Relaxed structures: amorphous B57N27Si16 at 2.698 g/cm³

A learned potential made each cell by melting and quenching, and DFT then relaxed it at 0 K.

A cell of the glass, at a fixed density (B57N27Si16), relaxed in r2SCAN+rVV10:
100
Lattice="9.6138 0 0 0 9.6138 0 0 0 9.6138" pbc="T T T"
N 2.763 0.436 0.041
N 3.353 5.348 0.039
Si 7.341 1.166 0.209
N 2.963 2.957 0.313
B 3.89 4.041 0.384
N 1.902 7.565 0.398
B 5.758 7.046 0.525
B 0.07 2.551 0.648
Si 3.272 8.516 0.601
B 3.267 1.609 0.726
N 5.326 3.736 0.682
N 0.407 5.491 0.902
Si 2.088 5.989 1.039
B 9.094 1.157 1.241
Si 9.259 4.137 1.724
N 4.022 1.415 1.889
N 5.638 6.604 1.865
B 6.61 1.314 2.002
Si 9.008 8.973 2.024
B 5.775 3.683 2.119
N 3.713 8.572 2.24
B 4.566 0.114 2.25
N 5.947 0.063 2.423
B 7.416 4.303 2.502
B 6.18 5.422 2.637
N 2.856 5.979 2.558
Si 4.215 7.008 2.849
B 8.301 1.276 2.885
B 7.084 2.635 3.065
Si 4.287 2.712 3.058
Si 7.063 8.676 3.283
B 0.795 4.111 3.374
B 2.221 5.228 3.666
Si 0.596 7.956 3.701
B 2.628 3.528 3.781
Si 2.059 0.222 3.941
B 0.695 5.979 4.139
B 1.442 2.405 4.208
B 7.376 5.269 4.153
B 8.213 2.107 4.326
B 5.705 5.5 4.258
B 8.144 0.378 4.491
B 9.479 3.18 4.533
B 6.589 7.122 4.477
B 9.019 4.93 4.553
B 4.817 6.977 4.742
Si 4.645 1.094 4.832
B 6.77 2.758 4.967
B 3.103 4.637 5.123
B 6.457 0.16 5.198
B 9.39 9.026 5.185
B 1.951 5.928 5.273
B 6.321 4.344 5.396
B 2.524 3.072 5.518
B 4.66 5.168 5.533
B 5.564 8.313 5.625
B 1.189 0.524 5.728
B 7.557 1.389 5.773
B 0.882 2.776 5.794
B 2.931 9.444 5.835
B 0.358 5.705 5.867
Si 3.148 7.353 5.908
B 9.409 4.072 6.086
Si 7.242 7.519 6.259
B 3.877 2.389 6.355
B 1.631 4.446 6.391
N 8.792 8.273 6.489
B 4.026 0.775 6.771
B 2.475 1.478 6.783
B 0.476 1.559 6.813
B 5.355 4.459 6.918
B 7.244 4.789 7
B 9.223 6.726 7.038
N 8.587 1.376 7.092
N 8.383 3.847 7.144
N 4.845 3.087 7.207
N 7.718 6.233 7.241
N 5.667 8.039 7.186
B 7.986 2.612 7.633
N 3.438 6.765 7.566
N 5.109 0.742 7.802
N 1.999 4.523 7.83
Si 8.728 9.392 7.82
N 1.529 1.748 7.949
B 5.575 2.081 7.879
B 6 9.256 8.012
B 4.587 7.437 8.075
N 6.204 4.81 8.223
B 2.918 5.553 8.266
N 0.132 6.808 8.431
N 0.643 9.179 8.584
N 6.863 2.473 8.652
N 7.261 9.371 8.742
B 1.616 0.561 8.834
Si 1.554 3.211 8.949
Si 7.206 6.108 9.002
B 0.942 7.832 9.001
B 6.148 3.714 9.163
B 9.216 5.951 9.445
N 4.732 7.868 9.458

A cell of the glass, at a fixed density (B57N27Si16), relaxed in r2SCAN+rVV10:
100
Lattice="9.6138 0 0 0 9.6138 0 0 0 9.6138" pbc="T T T"
N 0.527 6.948 0.029
N 2.654 1.073 0.246
B 0.056 4.065 0.211
N 2.896 8.113 0.176
N 6.759 5.649 0.265
B 5.46 6.373 0.285
N 7.803 1.378 0.38
B 7.342 2.815 0.437
B 2.055 2.353 0.832
B 2.314 9.432 0.772
B 4.616 2.672 0.867
N 3.201 3.566 0.985
N 8.338 3.842 0.992
N 6.485 9.033 1.013
N 5.942 3.373 1.078
B 7.77 5.255 1.09
B 7.512 0.356 1.361
N 0.818 4.885 1.412
B 0.34 6.457 1.471
N 4.979 6.763 1.695
Si 3.262 7.135 1.666
Si 2.482 4.945 1.949
N 8.415 5.916 2.211
B 1.53 9.264 2.189
Si 6.12 7.987 2.326
N 8.306 9.578 2.528
Si 1.185 1.626 2.606
Si 9.2 4.263 2.579
B 0.886 7.659 2.638
Si 4.373 1.735 2.73
B 9.585 9.047 2.749
Si 5.779 3.577 2.847
B 2.623 8.352 3.073
B 7.409 6.654 3.167
Si 5.566 5.775 3.299
B 9.15 2.494 3.491
Si 5.43 0.057 3.796
Si 7.18 2.135 3.794
B 2.408 5.444 3.881
Si 7.725 8.973 4.037
B 1.236 6.708 4.087
B 0.055 8.027 4.242
B 2.93 7.126 4.25
Si 2.878 2.256 4.446
B 0.767 1.781 4.595
B 4.123 5.989 4.575
B 8.122 7.13 4.606
B 0.86 5.181 4.761
B 2.843 8.693 4.849
B 0.253 0.119 5.144
Si 9.551 3.507 5.193
Si 3.128 4.418 5.409
B 0.043 6.654 5.35
B 4.481 9.19 5.422
B 3.951 7.422 5.63
B 3.133 0.559 5.664
B 7.221 8.149 5.788
B 8.275 0.045 5.923
Si 7.291 1.735 6.037
B 1.765 1.513 6.103
B 1.712 9.34 6.146
B 5.589 8.187 6.244
B 8.145 6.763 6.315
N 8.374 3.128 6.396
B 5.891 5.749 6.841
N 7.268 5.652 6.808
B 4.974 0.283 6.964
N 5.858 1.547 7.016
B 0.075 9.392 6.982
B 1.718 6.707 7.086
B 0.082 7.155 7.071
B 2.804 5.308 7.193
B 3.391 6.964 7.234
B 8.172 8.397 7.194
N 1.592 2.273 7.338
B 5.074 7.249 7.543
B 1.506 8.301 7.478
Si 7.958 4.269 7.581
B 4.523 5.565 7.629
N 9.453 0.737 8.15
B 5.739 2.371 8.162
B 1.722 3.345 8.24
N 4.176 9.613 8.172
B 0.694 1.791 8.359
N 2.484 4.485 8.371
B 0.057 6.197 8.485
N 7.596 8.888 8.48
N 6.769 3.418 8.573
N 9.275 4.822 8.554
B 3.986 8.254 8.682
B 8.254 0.513 8.884
B 3.779 1.091 8.958
N 5.391 7.596 8.988
N 4.635 2.216 9.06
N 4.673 5.15 9.144
B 1.534 7.852 9.121
B 6.48 8.534 9.286
N 0.931 2.838 9.447
B 3.417 4.435 9.407
B 6.008 4.416 9.518

A cell of the glass, at a fixed density (B57N27Si16), relaxed in r2SCAN+rVV10:
100
Lattice="9.6138 0 0 0 9.6138 0 0 0 9.6138" pbc="T T T"
Si 3.483 2.667 0.13
B 6.096 8.846 0.14
Si 4.162 8.516 0.63
B 3.754 6.508 0.697
B 9.348 3.413 0.928
B 7.552 3.464 0.882
B 7.043 0.751 0.956
B 7.105 5.212 0.997
B 0.372 5.105 1.124
B 8.563 6.264 1.179
B 8.591 9.472 1.446
Si 0.704 1.863 1.643
B 6.481 2.349 1.658
B 6.932 8.863 1.682
Si 5.404 5.848 1.829
Si 2.096 5.94 1.821
B 2.637 1.942 1.863
B 8.493 4.574 1.943
B 8.287 7.753 2.049
B 6.168 0.878 2.457
Si 4.372 0.13 2.593
N 4.701 4.451 2.553
B 5.479 3.286 2.724
B 9.454 8.864 2.92
B 9.148 0.954 2.978
Si 1.522 7.872 2.977
N 3.28 1.451 3.106
N 5.739 6.845 3.233
B 6.846 7.789 3.157
Si 3.307 4.925 3.468
Si 8.532 3.72 3.733
B 8.554 7.629 3.735
N 8.318 1.926 3.985
B 6.576 1.603 4.062
N 4.273 8.765 4.101
N 5.529 2.87 4.174
B 3.943 2.452 4.307
B 4.813 7.307 4.305
B 2.716 8.708 4.347
N 2.933 3.565 4.419
B 2.407 0.904 4.494
B 1.583 3.133 4.648
N 3.602 6.261 4.645
N 8.926 6.397 4.587
N 7.423 8.213 4.633
N 0.47 4.189 4.73
B 0.687 5.793 4.725
N 1.213 1.765 4.832
N 7.376 4.361 4.863
B 2.252 6.991 4.895
B 6.035 4.017 5.055
B 4.768 0.199 5.175
N 6.227 0.672 5.221
N 3.781 1.393 5.314
B 9.329 1.656 5.339
B 7.403 9.508 5.267
B 7.924 5.524 5.585
B 8.063 7.234 5.585
N 5.328 7.229 5.848
N 8.715 0.355 5.946
B 4.313 6.061 6.022
N 1.442 6.215 5.984
B 2.6 8.866 5.999
B 9.473 3.957 6.145
N 5.416 4.858 6.152
B 6.37 6.227 6.423
B 0.068 8.948 6.419
N 9.13 2.653 6.48
N 4.018 9.235 6.558
N 8.947 7.699 6.731
B 3.811 1.192 6.806
N 8.977 5.179 6.807
B 5.117 8.325 6.838
N 1.45 9.128 6.782
B 2.244 5.423 7.05
B 0.312 6.521 7.014
N 3.453 6.219 7.333
B 8.249 0.55 7.512
B 8.651 2.133 7.807
Si 5.485 3.877 7.85
B 2.88 1.954 7.959
B 6.27 8.516 8.027
B 8.248 8.507 7.976
B 4.726 2.081 8.12
B 6.283 6.668 8.082
Si 1.998 3.725 8.171
Si 1.891 0.332 8.33
B 8.603 4.875 8.255
N 0.938 6.64 8.393
Si 6.354 0.966 8.524
Si 4.627 5.757 8.711
Si 2.544 7.114 8.8
B 8.502 3.286 8.998
B 7.111 4.345 8.986
B 7.28 7.706 9.004
N 2.855 8.745 9.087
B 0.349 4.205 9.177
B 7.733 6.052 9.218
Si 9.481 0.389 9.329
B 9.561 5.919 9.285

A cell of the glass, at a fixed density (B57N27Si16), relaxed in r2SCAN+rVV10:
100
Lattice="9.6138 0 0 0 9.6138 0 0 0 9.6138" pbc="T T T"
B 8.35 9.165 0.015
Si 0.073 7.259 0.198
Si 0.656 0.023 0.286
B 6.335 2.649 0.279
B 2.01 8.068 0.418
N 8.482 4.336 0.68
B 4.423 6.049 0.663
B 3.66 7.5 0.671
N 6.158 1.328 0.776
N 1.509 4.202 0.795
B 5.157 8.326 0.787
N 3.021 1.137 1.131
B 7.522 3.387 1.147
B 7.967 8.133 1.332
B 0.138 4.178 1.409
N 3.994 3.49 1.469
B 8.589 0.255 1.582
B 2.617 4.166 1.719
B 2.174 9.533 1.671
B 7.156 1.242 1.86
B 3.891 1.977 1.895
N 5.084 5.662 1.887
B 2.629 7.747 2.04
B 4.334 8.235 2.224
B 0.567 0.35 2.264
N 7.649 2.53 2.307
Si 8.953 6.549 2.302
B 4.973 4.318 2.36
B 9.15 8.621 2.623
B 5.316 6.881 2.669
N 0.125 3.648 2.798
B 7.484 9.244 2.76
N 2.361 4.707 3.043
Si 1.574 6.373 3.032
N 4.528 1.528 3.075
B 8.645 2.801 3.291
B 2.941 8.866 3.282
B 4.385 0.124 3.457
B 1.405 3.632 3.476
N 5.503 3.798 3.54
N 6.26 7.116 3.68
B 6.333 8.56 3.823
B 5.335 2.398 3.859
Si 0.762 1.14 4.028
Si 7.549 5.98 4.098
N 1.823 2.509 4.261
N 8.865 1.91 4.419
B 6.545 4.364 4.518
Si 8.688 8.722 4.514
N 5.286 9.264 4.682
B 2.376 8.47 4.904
N 6.058 1.951 5.041
Si 3.344 5.46 5.029
B 1.757 6.578 4.957
B 2.793 2.556 5.314
B 6.135 0.608 5.501
B 6.902 3.092 5.468
N 3.472 3.816 5.539
B 8.531 6.996 5.468
B 0.884 9.418 5.466
B 0.644 7.694 5.581
B 8.676 1.809 5.834
Si 4.272 8.259 5.844
N 3.155 1.496 6.225
B 5.78 4.945 6.179
B 4.632 6.369 6.22
B 4.647 3.735 6.343
B 2.804 0.096 6.352
Si 0.734 5.526 6.413
N 7.86 2.809 6.512
B 9.426 0.6 6.753
B 9.36 7.189 6.942
Si 7.457 9.328 6.9
B 6.25 6.348 6.952
B 7.625 7.348 6.959
B 0.672 8.749 7.075
Si 8.775 3.98 7.346
Si 4.339 2.17 7.502
N 1.922 5.24 7.723
B 3.896 9.163 7.719
B 0.573 1.617 7.863
Si 3.376 6.188 7.853
B 2.103 9.171 7.976
N 0.402 2.992 8.111
N 4.759 0.659 8.275
Si 6.086 4.779 8.257
B 8.709 6.508 8.317
B 6.96 6.666 8.539
N 1.626 0.922 8.712
Si 1.701 3.908 8.714
B 3.182 7.969 8.712
N 7.175 9.417 8.723
N 3.13 2.872 8.798
N 5.539 3.165 8.845
B 8.04 5.019 8.943
N 4.363 5.188 9.069
B 5.885 0.407 9.259
B 2.697 1.608 9.457
B 4.246 3.677 9.494
B 6.658 8.062 9.57

A cell of the glass, at a fixed density (B57N27Si16), relaxed in r2SCAN+rVV10:
100
Lattice="9.6138 0 0 0 9.6138 0 0 0 9.6138" pbc="T T T"
B 4.384 0.422 0.134
B 9.587 8.216 0.142
B 3.041 9.096 0.147
Si 6.915 9.266 0.333
B 3.859 2.161 0.421
Si 4.243 4.176 0.518
B 1.325 9.194 0.472
B 7.891 2.251 0.552
N 7.529 3.731 0.694
Si 0.78 1.42 0.856
B 0.125 6.677 0.902
Si 6.82 6.452 1.015
N 7.184 1.145 1.122
Si 1.102 4.152 1.135
B 3.379 6.03 1.2
B 2.41 2.568 1.277
N 4.704 1.239 1.382
N 6.439 8.095 1.416
B 8.741 4.479 1.506
N 8.522 6.051 1.546
B 1.601 6.175 1.71
B 2.461 8.85 1.748
B 0.847 8.021 1.772
Si 6.089 3.939 1.919
B 6.055 1.29 2.232
B 2.901 7.292 2.266
Si 3.302 0.919 2.433
B 5.996 5.678 2.692
B 4.178 6.029 2.741
B 5.864 8.377 2.746
N 6.323 2.602 2.961
Si 0.119 1.303 3.101
Si 2.445 3.385 3.139
B 1.264 4.997 3.071
N 5.827 0.117 3.228
B 9.07 4.211 3.194
Si 7.937 5.918 3.271
Si 0.045 8.532 3.526
B 5.312 7.05 3.602
N 8.784 2.78 3.785
B 3.381 6.835 3.937
B 7.303 2.54 4.023
B 2.903 5.078 4.037
N 8.374 7.433 4.112
N 3.733 1.119 4.157
N 1.443 2.167 4.168
B 4.978 0.307 4.438
B 0.534 5.167 4.609
Si 1.869 7.805 4.893
B 2.662 1.727 4.962
B 0.151 2.635 5.007
B 5.054 7.28 5.185
N 7.022 2.099 5.36
N 0.724 6.43 5.578
N 0.251 4.045 5.682
B 2.914 4.787 5.721
Si 8.521 6.847 5.72
N 9.361 1.496 5.881
N 7.685 5.289 5.909
B 5.014 8.855 5.85
N 5.518 3.928 6.02
B 6.232 5.14 6.032
B 7.971 1.356 6.157
B 5.96 2.607 6.169
B 2.781 3.045 6.237
N 5.326 6.274 6.338
B 8.615 4.374 6.53
Si 3.158 9.135 6.502
B 4.171 4.018 6.641
B 1.505 4.15 6.594
B 0.691 0.789 6.72
B 1.803 5.898 6.668
B 2.351 1.384 6.799
B 6.006 7.625 6.784
B 3.989 5.692 6.899
N 7.625 7.664 6.974
N 7.485 0.593 7.272
N 5.399 1.902 7.29
N 0.212 9.211 7.357
B 8.33 9.041 7.616
B 6.144 0.796 7.712
B 1.54 2.856 7.767
B 4.938 8.502 7.757
N 8.5 3.894 7.888
Si 3.861 2.376 8.012
B 1.803 6.84 8.084
B 9.5 2.86 8.311
B 3.838 4.606 8.266
B 8.096 6.967 8.331
B 2.788 8.34 8.296
B 0.972 8.382 8.325
B 2.101 4.31 8.482
B 0.204 6.794 8.749
N 5.529 9.547 8.801
Si 3.713 6.669 8.912
B 7.675 4.528 8.962
N 7.194 5.898 8.974
N 8.195 8.51 9.108
N 9.13 2.056 9.439
B 1.441 5.754 9.458

A cell of the glass, at a fixed density (B57N27Si16), relaxed in r2SCAN+rVV10:
100
Lattice="9.6138 0 0 0 9.6138 0 0 0 9.6138" pbc="T T T"
B 4.491 4.9 0.027
N 8.906 3.349 0.117
B 0.812 3.536 0.101
Si 8.021 6.597 0.111
B 8.621 1.725 0.213
B 6.315 4.851 0.489
Si 6.709 1.658 0.557
B 0.239 8.093 0.637
Si 6.062 8.19 0.625
B 1.897 2.508 0.808
B 3.29 7.413 0.757
Si 3.703 1.687 0.976
B 3.464 5.779 1.136
N 6.743 3.484 1.276
N 9.283 6.956 1.26
B 2.549 8.756 1.327
N 6.435 0.094 1.431
B 8.207 3.69 1.435
Si 1.879 4.593 1.428
Si 0.474 1.234 1.46
N 1.038 9.033 1.509
B 5.083 5.387 1.643
B 6.584 6.329 1.575
N 3.367 0.193 1.907
B 5.468 3.71 1.929
N 4.618 2.565 2.184
N 8.731 4.149 2.669
B 6.514 0.22 2.833
B 9.055 6.889 2.794
N 7.451 6.263 2.93
B 0.548 4.656 2.982
B 0.85 8.777 3.023
B 2.796 0.446 3.178
N 0.308 1.534 3.218
B 3.765 2.71 3.331
N 7.066 1.494 3.396
N 9.194 8.259 3.427
B 7.722 4.797 3.596
N 0.48 6.026 3.585
N 2.711 1.799 3.656
N 6.004 8.836 3.741
B 1.401 2.306 3.81
B 5.052 4.74 3.768
N 1.995 9.022 3.836
N 3.779 3.996 3.928
Si 6.413 7.2 3.967
Si 8.55 1.34 4.196
B 6.167 2.344 4.194
N 6.339 3.914 4.213
N 5.056 6.152 4.236
N 1.24 3.725 4.312
B 2.57 4.45 4.439
B 1.21 6.424 4.727
N 5.162 1.666 4.946
B 3.902 6.674 4.91
B 9.051 8.161 4.899
N 8.184 4.976 5.099
N 2.581 5.767 5.06
Si 5.265 9.502 5.202
N 7.628 7.444 5.346
N 8.582 9.547 5.439
N 8.783 2.392 5.518
Si 9.528 3.928 5.629
B 6.929 4.275 5.648
N 0.713 7.501 5.64
Si 2.131 8.773 5.58
B 3.967 8.073 5.823
B 7.678 6.106 5.999
B 7.393 8.784 6.017
B 4.431 2.135 6.199
B 3.232 5.286 6.528
B 1.563 0.729 6.58
Si 9.274 1.139 6.612
B 2.989 1.531 6.692
B 4.07 3.79 6.838
B 6.359 9.601 7.01
B 6.504 5.688 7.129
B 6.716 3.769 7.208
Si 4.688 6.778 7.338
B 5.331 1.157 7.486
B 5.357 2.864 7.5
B 0.029 4.619 7.455
Si 0.625 6.902 7.461
B 2.801 4.204 7.861
B 8.329 5.756 7.94
B 2.392 5.951 7.91
B 0.942 0.186 8.052
B 2.241 1.18 8.161
B 8.338 3.984 8.328
Si 7.587 8.715 8.354
Si 3.923 0.199 8.535
B 8.829 0.677 8.504
B 1.326 4.523 8.496
B 6.878 4.813 8.511
B 0.006 8.531 8.596
B 2.147 2.861 8.683
B 4.183 3.515 8.696
B 5.065 1.898 9.046
B 3.611 6.369 9.089
B 4.395 7.996 9.173
